Relaxed crystal structures

Sn3S (Pmm2), relaxed in r2SCAN+rVV10:
{"group": "Pmm2", "cell": {"a": 4.168, "b": 5.879, "c": 4.324}, "sites": [["Sn", "1a", 0, 0, 0], ["Sn", "1b", 0, 0.5, 0.111], ["Sn", "1c", 0.5, 0, 0.5132], ["S", "1d", 0.5, 0.5, 0.4954]]}

LaSn3 (Pm-3m), relaxed in r2SCAN+rVV10:
{"group": "Pm-3m", "cell": {"a": 4.774}, "sites": [["La", "1a", 0, 0, 0], ["Sn", "3c", 0, 0.5, 0.5]]}

CeSn3 (Pm-3m), relaxed in r2SCAN+rVV10:
{"group": "Pm-3m", "cell": {"a": 4.694}, "sites": [["Ce", "1a", 0, 0, 0], ["Sn", "3c", 0, 0.5, 0.5]]}
